Relaxed structures: Fm-3m Li3Sb(111) on Pa-3 RuTe2(111)

4 cells of Li3Sb(111) on 1 of RuTe2(111), with [1-10] along [10-1]; the film is strained by −1.7% and −1.7% in the plane and +0.1% along its normal. The learned potential PET-MAD placed the film on the substrate, for up to three pairs of terminations. DFT then relaxed up to 6 Å on each side of the interface, with the rest of the substrate held and the rest of the film rigid, and the same atoms of each slab alone.

The interface (72 Li, 24 Ru, 24 Sb and 48 Te atoms), relaxed in r2SCAN+rVV10:
168
Lattice="9.0749 0 0 -4.5375 7.8591 0 0 0 60.48" pbc="T T F"
Te 2.748 0.969 7.918
Te 6.856 1.879 7.924
Te 4.003 4.989 7.929
Te 0.001 5.24 8.63
Ru 4.535 2.616 9.139
Ru 0.043 2.588 9.222
Ru -2.313 6.524 9.222
Ru 2.272 6.61 9.221
Te -4.535 7.857 9.656
Te 5.633 0.664 10.532
Te 2.293 2.647 10.524
Te 5.686 4.546 10.525
Te -1.074 3.244 11.44
Te 2.266 5.306 11.434
Te -1.191 7.167 11.439
Te 0 0.002 12.444
Ru 2.269 1.31 12.837
Ru 6.806 1.31 12.837
Ru 0 5.239 12.837
Ru 4.537 5.239 12.837
Te 4.537 2.62 13.28
Te 1.151 3.284 14.22
Te -2.269 5.22 14.22
Te 1.118 7.214 14.22
Te 2.269 0.019 15.159
Te 7.924 1.955 15.159
Te 3.42 5.885 15.159
Te 4.537 2.62 16.099
Ru 0 0 16.542
Ru 4.537 0 16.542
Ru -2.269 3.93 16.542
Ru 2.269 3.93 16.542
Te 0 5.239 16.984
Te 1.118 1.974 17.924
Te -3.386 5.904 17.924
Te 2.269 7.84 17.924
Te 3.42 0.645 18.864
Te 6.806 2.639 18.864
Te 3.386 4.575 18.864
Te 0 5.239 19.804
Ru 0 2.62 20.247
Ru 4.537 2.62 20.247
Ru -2.269 6.549 20.247
Ru 2.269 6.549 20.247
Te 0 0 20.689
Te 5.688 0.665 21.629
Te 2.269 2.6 21.629
Te 5.655 4.594 21.629
Te -1.118 3.265 22.569
Te 2.269 5.259 22.569
Te -1.151 7.195 22.569
Te 0 0 23.509
Ru 2.263 1.302 23.943
Ru 6.819 1.307 23.945
Ru 4.535 5.249 23.945
Ru 0.004 5.242 23.976
Te 4.539 2.622 24.313
Te 1.221 3.336 25.372
Te -2.257 5.134 25.37
Te 1.044 7.255 25.384
Te -1.049 1.934 26.234
Te -2.314 7.794 26.221
Te 3.383 5.959 26.254
Te 4.529 2.635 27.092
Ru 4.386 0.14 27.614
Ru 6.776 3.733 27.62
Ru 2.409 3.979 27.612
Ru -4.495 7.854 27.657
Te -0.003 5.211 28.338
Te 6.735 0.923 28.9
Te 1.927 1.569 28.887
Te 5.104 5.492 28.918
Li -1.736 3.893 30.377
Li -0.095 7.115 30.448
Li 1.427 4.055 30.486
Li 4.204 4.876 31.395
Li 2.027 1.019 31.498
Li 6.616 1.057 31.564
Sb -2.498 6.219 32.246
Sb -0.193 2.349 32.394
Sb 2.041 6.251 32.386
Sb 4.319 2.303 32.462
Li -0.241 4.963 32.983
Li 4.339 7.558 33.057
Li 6.559 3.614 33.342
Li 2.08 3.626 33.379
Li -0.203 7.598 33.361
Li 4.286 5.035 34.199
Li 6.648 0.966 34.285
Li 1.964 1.051 34.272
Li -2.413 6.19 35.147
Li 4.296 2.34 35.231
Li -0.242 2.515 35.179
Li 1.88 6.176 35.164
Sb 4.297 7.576 36.081
Sb 2.053 3.626 36.225
Sb 6.538 3.636 36.2
Sb -0.26 7.594 36.195
Li 2.025 1.021 37.08
Li 6.562 1.021 37.08
Li -0.244 4.951 37.08
Li 4.293 4.951 37.08
Li -0.244 2.331 38.023
Li 4.293 2.331 38.023
Li -2.513 6.26 38.023
Li 2.025 6.26 38.023
Li 2.025 3.641 38.965
Li 6.562 3.641 38.965
Li -0.244 7.57 38.965
Li 4.293 7.57 38.965
Sb 2.025 1.021 39.908
Sb 6.562 1.021 39.908
Sb -0.244 4.951 39.908
Sb 4.293 4.951 39.908
Li -0.244 2.331 40.85
Li 4.293 2.331 40.85
Li -2.513 6.26 40.85
Li 2.025 6.26 40.85
Li 2.025 3.641 41.793
Li 6.562 3.641 41.793
Li -0.244 7.57 41.793
Li 4.293 7.57 41.793
Li 2.025 1.021 42.735
Li 6.562 1.021 42.735
Li -0.244 4.951 42.735
Li 4.293 4.951 42.735
Sb -0.244 2.331 43.678
Sb 4.293 2.331 43.678
Sb -2.513 6.26 43.678
Sb 2.025 6.26 43.678
Li 2.025 3.641 44.62
Li 6.562 3.641 44.62
Li -0.244 7.57 44.62
Li 4.293 7.57 44.62
Li 2.025 1.021 45.563
Li 6.562 1.021 45.563
Li -0.244 4.951 45.563
Li 4.293 4.951 45.563
Li -0.244 2.331 46.506
Li 4.293 2.331 46.506
Li -2.513 6.26 46.506
Li 2.025 6.26 46.506
Sb 2.025 3.641 47.448
Sb 6.562 3.641 47.448
Sb -0.244 7.57 47.448
Sb 4.293 7.57 47.448
Li -0.241 4.97 48.347
Li 4.297 4.97 48.347
Li 2.031 1.006 48.448
Li 6.569 1.006 48.448
Li -0.231 2.437 49.28
Li 4.307 2.437 49.28
Li -2.505 6.157 49.309
Li 2.033 6.157 49.309
Li -0.238 7.589 50.124
Li 4.299 7.589 50.124
Li 2.032 3.589 50.494
Li 6.57 3.589 50.494
Sb -0.238 5.003 51.124
Sb 4.3 5.003 51.124
Sb 2.03 0.945 51.403
Sb 6.567 0.945 51.403
Li -2.505 6.053 52.021
Li 2.033 6.053 52.021
Li -0.242 2.501 52.145
Li 4.295 2.501 52.145
Li -0.237 7.546 52.564
Li 4.3 7.546 52.564

The slab of Pa-3 RuTe2(111) alone (24 Ru and 48 Te atoms), relaxed in r2SCAN+rVV10:
72
Lattice="9.0749 0 0 -4.5375 7.8591 0 0 0 34.56" pbc="T T F"
Te 2.748 0.969 6.801
Te 6.856 1.879 6.806
Te 4.003 4.989 6.811
Te 0.001 5.24 7.513
Ru 4.535 2.616 8.021
Ru 0.043 2.588 8.104
Ru -2.313 6.524 8.104
Ru 2.272 6.61 8.103
Te -4.535 7.857 8.538
Te 5.633 0.664 9.414
Te 2.293 2.647 9.406
Te 5.686 4.546 9.407
Te -1.074 3.244 10.322
Te 2.266 5.306 10.316
Te -1.191 7.167 10.322
Te 0 0.002 11.326
Ru 2.269 1.31 11.719
Ru 6.806 1.31 11.719
Ru 0 5.239 11.719
Ru 4.537 5.239 11.719
Te 4.537 2.62 12.162
Te 1.151 3.284 13.102
Te -2.269 5.22 13.102
Te 1.118 7.214 13.102
Te 2.269 0.019 14.041
Te 7.924 1.955 14.041
Te 3.42 5.885 14.041
Te 4.537 2.62 14.981
Ru 0 0 15.424
Ru 4.537 0 15.424
Ru -2.269 3.93 15.424
Ru 2.269 3.93 15.424
Te 0 5.239 15.867
Te 1.118 1.974 16.806
Te -3.386 5.904 16.806
Te 2.269 7.84 16.806
Te 3.42 0.645 17.746
Te 6.806 2.639 17.746
Te 3.386 4.575 17.746
Te 0 5.239 18.686
Ru 0 2.62 19.129
Ru 4.537 2.62 19.129
Ru -2.269 6.549 19.129
Ru 2.269 6.549 19.129
Te 0 0 19.571
Te 5.688 0.665 20.511
Te 2.269 2.6 20.511
Te 5.655 4.594 20.511
Te -1.118 3.265 21.451
Te 2.269 5.259 21.451
Te -1.151 7.195 21.451
Te 0 0 22.391
Ru 2.264 1.307 22.831
Ru 6.811 1.308 22.832
Ru 0 5.24 22.842
Ru 4.539 5.244 22.831
Te 4.54 2.62 23.223
Te 1.2 3.318 24.228
Te -2.26 5.16 24.228
Te 1.059 7.244 24.235
Te -1.094 1.956 25.141
Te 3.386 5.925 25.133
Te -2.308 7.828 25.135
Te 4.537 2.63 26.016
Ru 4.469 0.054 26.475
Ru 6.809 3.876 26.46
Ru 2.32 3.957 26.455
Ru 4.517 7.831 26.562
Te 0.004 5.237 27.086
Te 6.749 0.71 27.698
Te 1.831 1.621 27.706
Te 5.099 5.487 27.723

The strained slab of Fm-3m Li3Sb(111) alone (72 Li and 24 Sb atoms), relaxed in r2SCAN+rVV10:
96
Lattice="9.0749 0 0 -4.5375 7.8591 0 0 0 34.56" pbc="T T F"
Li 2.274 1.264 6.477
Li 0.361 4.58 6.477
Li 4.197 4.585 6.48
Li 6.81 3.356 6.988
Li 0.106 7.465 6.986
Li 4.436 7.468 6.982
Sb -2.265 6.095 7.46
Sb 0.029 2.179 7.827
Sb 4.518 2.179 7.837
Sb 2.274 6.068 7.827
Li 6.814 0.854 8.52
Li 2.272 3.477 8.689
Li 2.274 0.723 8.936
Li 4.657 4.848 8.939
Li -0.113 4.852 8.936
Li 6.809 3.243 9.87
Li 0.204 7.524 9.862
Li 4.345 7.519 9.864
Li -2.267 6.093 10.634
Li 0.164 2.256 10.67
Li 4.375 2.259 10.674
Li 2.271 5.91 10.671
Sb 6.807 0.854 11.552
Sb 2.27 0.804 11.659
Sb -0.039 4.806 11.66
Sb 4.58 4.806 11.66
Li 2.272 3.469 12.56
Li 6.809 3.469 12.56
Li 0.003 7.399 12.56
Li 4.541 7.399 12.56
Li 0.003 2.16 13.503
Li 4.541 2.16 13.503
Li -2.265 6.089 13.503
Li 2.272 6.089 13.503
Li 2.272 0.85 14.445
Li 6.809 0.85 14.445
Li 0.003 4.779 14.445
Li 4.541 4.779 14.445
Sb 2.272 3.469 15.388
Sb 6.809 3.469 15.388
Sb 0.003 7.399 15.388
Sb 4.541 7.399 15.388
Li 0.003 2.16 16.33
Li 4.541 2.16 16.33
Li -2.265 6.089 16.33
Li 2.272 6.089 16.33
Li 2.272 0.85 17.273
Li 6.809 0.85 17.273
Li 0.003 4.779 17.273
Li 4.541 4.779 17.273
Li 2.272 3.469 18.215
Li 6.809 3.469 18.215
Li 0.003 7.399 18.215
Li 4.541 7.399 18.215
Sb 0.003 2.16 19.158
Sb 4.541 2.16 19.158
Sb -2.265 6.089 19.158
Sb 2.272 6.089 19.158
Li 2.272 0.85 20.101
Li 6.809 0.85 20.101
Li 0.003 4.779 20.101
Li 4.541 4.779 20.101
Li 2.272 3.469 21.043
Li 6.809 3.469 21.043
Li 0.003 7.399 21.043
Li 4.541 7.399 21.043
Li 0.003 2.16 21.986
Li 4.541 2.16 21.986
Li -2.265 6.089 21.986
Li 2.272 6.089 21.986
Sb 2.272 0.85 22.928
Sb 6.809 0.85 22.928
Sb 0.003 4.779 22.928
Sb 4.541 4.779 22.928
Li 2.287 3.482 23.828
Li 0.018 7.412 23.828
Li 6.793 3.468 23.928
Li 4.524 7.397 23.928
Li 4.447 2.115 24.789
Li 0.088 2.224 24.76
Li 2.179 6.045 24.789
Li -2.181 6.154 24.76
Li 6.822 0.865 25.604
Li 4.554 4.794 25.604
Li 2.223 0.831 25.974
Li -0.046 4.76 25.974
Sb 2.314 3.502 26.604
Sb 0.045 7.431 26.604
Sb 6.741 3.436 26.883
Sb 4.472 7.365 26.883
Li 4.357 2.063 27.501
Li 2.088 5.992 27.501
Li 0.149 2.247 27.625
Li -2.12 6.176 27.625
Li 6.784 0.844 28.044
Li 4.516 4.773 28.044

The interface (72 Li, 24 Ru, 24 Sb and 48 Te atoms), relaxed in r2SCAN+rVV10:
168
Lattice="9.0749 0 0 -4.5375 7.8591 0 0 0 60.48" pbc="T T F"
Te 5.974 0.537 7.661
Te 3.188 0.649 8.093
Te 3.909 4.908 8.292
Te -0.008 5.193 9.064
Ru 2.209 6.644 9.531
Ru 4.409 2.576 9.553
Ru -2.262 6.506 9.59
Ru 0.085 2.693 9.716
Te 0.005 0.081 9.893
Te 2.282 2.634 10.938
Te 5.649 4.543 10.89
Te 5.65 0.698 10.957
Te 2.275 5.318 11.842
Te -1.184 7.161 11.832
Te -1.097 3.257 11.888
Te 4.536 7.851 12.773
Ru 2.269 1.31 13.24
Ru 6.806 1.31 13.24
Ru 0 5.239 13.24
Ru 4.537 5.239 13.24
Te 4.537 2.62 13.683
Te 1.151 3.284 14.622
Te -2.269 5.22 14.622
Te 1.118 7.214 14.622
Te 2.269 0.019 15.562
Te 7.924 1.955 15.562
Te 3.42 5.885 15.562
Te 4.537 2.62 16.502
Ru 0 0 16.945
Ru 4.537 0 16.945
Ru -2.269 3.93 16.945
Ru 2.269 3.93 16.945
Te 0 5.239 17.387
Te 1.118 1.974 18.327
Te -3.386 5.904 18.327
Te 2.269 7.84 18.327
Te 3.42 0.645 19.267
Te 6.806 2.639 19.267
Te 3.386 4.575 19.267
Te 0 5.239 20.207
Ru 0 2.62 20.65
Ru 4.537 2.62 20.65
Ru -2.269 6.549 20.65
Ru 2.269 6.549 20.65
Te 0 0 21.092
Te 5.688 0.665 22.032
Te 2.269 2.6 22.032
Te 5.655 4.594 22.032
Te -1.118 3.265 22.972
Te 2.269 5.259 22.972
Te -1.151 7.195 22.972
Te 0 0 23.912
Ru 2.268 1.309 24.356
Ru 6.812 1.312 24.354
Ru 0.002 5.245 24.374
Ru 4.538 5.252 24.359
Te 4.537 2.631 24.765
Te 1.191 3.325 25.737
Te -2.265 5.17 25.776
Te 1.081 7.25 25.764
Te -1.088 1.945 26.635
Te 3.412 5.948 26.687
Te -2.279 7.833 26.657
Te 4.515 2.658 27.568
Ru 4.481 0.085 27.973
Ru 6.819 3.794 28.011
Ru 2.283 3.994 27.968
Ru 0.032 0.044 28.087
Te 0.009 5.287 28.608
Te 1.56 1.834 29.285
Te 6.753 0.854 29.371
Te 5.409 5.585 29.483
Li 0.769 4.167 30.942
Li 0.261 6.991 30.916
Li 3.658 4.119 30.978
Li 6.831 3.37 31.12
Li 4.325 7.49 31.115
Li 2.612 0.925 31.4
Li 6.745 0.791 32.107
Sb -2.245 6.131 32.129
Sb 0.026 2.087 32.623
Sb 2.262 5.968 32.606
Sb 4.558 2.156 32.709
Li -0.132 4.771 33.508
Li 4.698 4.835 33.566
Li 2.292 3.428 33.685
Li 2.218 0.695 33.784
Li 3.96 7.616 34.165
Li 0.604 7.681 34.17
Li 6.786 2.792 34.264
Li 2.266 5.87 35.433
Li -2.301 6.022 35.402
Li 0.134 2.148 35.483
Li 4.428 2.165 35.479
Sb 6.819 0.779 36.367
Sb -0.047 4.725 36.378
Sb 4.555 4.736 36.422
Sb 2.269 0.755 36.467
Li 2.265 3.403 37.286
Li 6.803 3.403 37.286
Li -0.004 7.333 37.286
Li 4.534 7.333 37.286
Li -0.004 2.093 38.229
Li 4.534 2.093 38.229
Li -2.272 6.023 38.229
Li 2.265 6.023 38.229
Li 2.265 0.783 39.172
Li 6.803 0.783 39.172
Li -0.004 4.713 39.172
Li 4.534 4.713 39.172
Sb 2.265 3.403 40.114
Sb 6.803 3.403 40.114
Sb -0.004 7.333 40.114
Sb 4.534 7.333 40.114
Li -0.004 2.093 41.057
Li 4.534 2.093 41.057
Li -2.272 6.023 41.057
Li 2.265 6.023 41.057
Li 2.265 0.783 41.999
Li 6.803 0.783 41.999
Li -0.004 4.713 41.999
Li 4.534 4.713 41.999
Li 2.265 3.403 42.942
Li 6.803 3.403 42.942
Li -0.004 7.333 42.942
Li 4.534 7.333 42.942
Sb -0.004 2.093 43.884
Sb 4.534 2.093 43.884
Sb -2.272 6.023 43.884
Sb 2.265 6.023 43.884
Li 2.265 0.783 44.827
Li 6.803 0.783 44.827
Li -0.004 4.713 44.827
Li 4.534 4.713 44.827
Li 2.265 3.403 45.769
Li 6.803 3.403 45.769
Li -0.004 7.333 45.769
Li 4.534 7.333 45.769
Li -0.004 2.093 46.712
Li 4.534 2.093 46.712
Li -2.272 6.023 46.712
Li 2.265 6.023 46.712
Sb 2.265 0.783 47.655
Sb 6.803 0.783 47.655
Sb -0.004 4.713 47.655
Sb 4.534 4.713 47.655
Li 2.28 3.416 48.554
Li 0.011 7.346 48.554
Li 6.786 3.401 48.655
Li 4.517 7.331 48.655
Li 4.441 2.049 49.516
Li 0.081 2.158 49.486
Li 2.172 5.978 49.516
Li -2.187 6.088 49.486
Li 6.816 0.798 50.33
Li 4.547 4.728 50.33
Li 2.216 0.764 50.701
Li -0.053 4.694 50.701
Sb 2.307 3.435 51.33
Sb 0.038 7.365 51.33
Sb 6.734 3.369 51.61
Sb 4.465 7.299 51.61
Li 4.35 1.997 52.227
Li 2.081 5.926 52.227
Li 0.142 2.18 52.352
Li -2.126 6.11 52.352
Li 6.778 0.777 52.771
Li 4.509 4.707 52.771

The slab of Pa-3 RuTe2(111) alone (24 Ru and 48 Te atoms), relaxed in r2SCAN+rVV10:
72
Lattice="9.0749 0 0 -4.5375 7.8591 0 0 0 35.84" pbc="T T F"
Te 5.974 0.537 7.111
Te 3.188 0.649 7.543
Te 3.909 4.908 7.742
Te -0.008 5.193 8.513
Ru 4.409 2.576 9.003
Ru -2.262 6.506 9.04
Ru 2.209 6.644 8.98
Ru 0.085 2.693 9.166
Te 0.005 0.081 9.343
Te 5.649 4.543 10.34
Te 5.65 0.698 10.407
Te 2.282 2.634 10.388
Te -1.097 3.257 11.338
Te 2.275 5.318 11.292
Te -1.184 7.161 11.282
Te 4.536 7.851 12.222
Ru 2.269 1.31 12.689
Ru 6.806 1.31 12.689
Ru 0 5.239 12.689
Ru 4.537 5.239 12.689
Te 4.537 2.62 13.132
Te 1.151 3.284 14.072
Te -2.269 5.22 14.072
Te 1.118 7.214 14.072
Te 2.269 0.019 15.012
Te 7.924 1.955 15.012
Te 3.42 5.885 15.012
Te 4.537 2.62 15.952
Ru 0 0 16.394
Ru 4.537 0 16.394
Ru -2.269 3.93 16.394
Ru 2.269 3.93 16.394
Te 0 5.239 16.837
Te 1.118 1.974 17.777
Te -3.386 5.904 17.777
Te 2.269 7.84 17.777
Te 3.42 0.645 18.717
Te 6.806 2.639 18.717
Te 3.386 4.575 18.717
Te 0 5.239 19.656
Ru 0 2.62 20.099
Ru 4.537 2.62 20.099
Ru -2.269 6.549 20.099
Ru 2.269 6.549 20.099
Te 0 0 20.542
Te 5.688 0.665 21.482
Te 2.269 2.6 21.482
Te 5.655 4.594 21.482
Te -1.118 3.265 22.421
Te 2.269 5.259 22.421
Te -1.151 7.195 22.421
Te 0 0 23.361
Ru 2.264 1.307 23.802
Ru 6.811 1.308 23.802
Ru 0 5.24 23.812
Ru 4.539 5.244 23.802
Te 4.54 2.62 24.193
Te 1.199 3.318 25.198
Te -2.26 5.16 25.198
Te 1.059 7.244 25.205
Te -1.094 1.956 26.111
Te 3.386 5.925 26.104
Te -2.308 7.828 26.105
Te 4.537 2.629 26.986
Ru 4.47 0.054 27.445
Ru 6.809 3.876 27.43
Ru 2.32 3.957 27.425
Ru 4.517 7.831 27.533
Te 0.004 5.237 28.057
Te 6.749 0.71 28.668
Te 1.831 1.621 28.676
Te 5.099 5.488 28.693
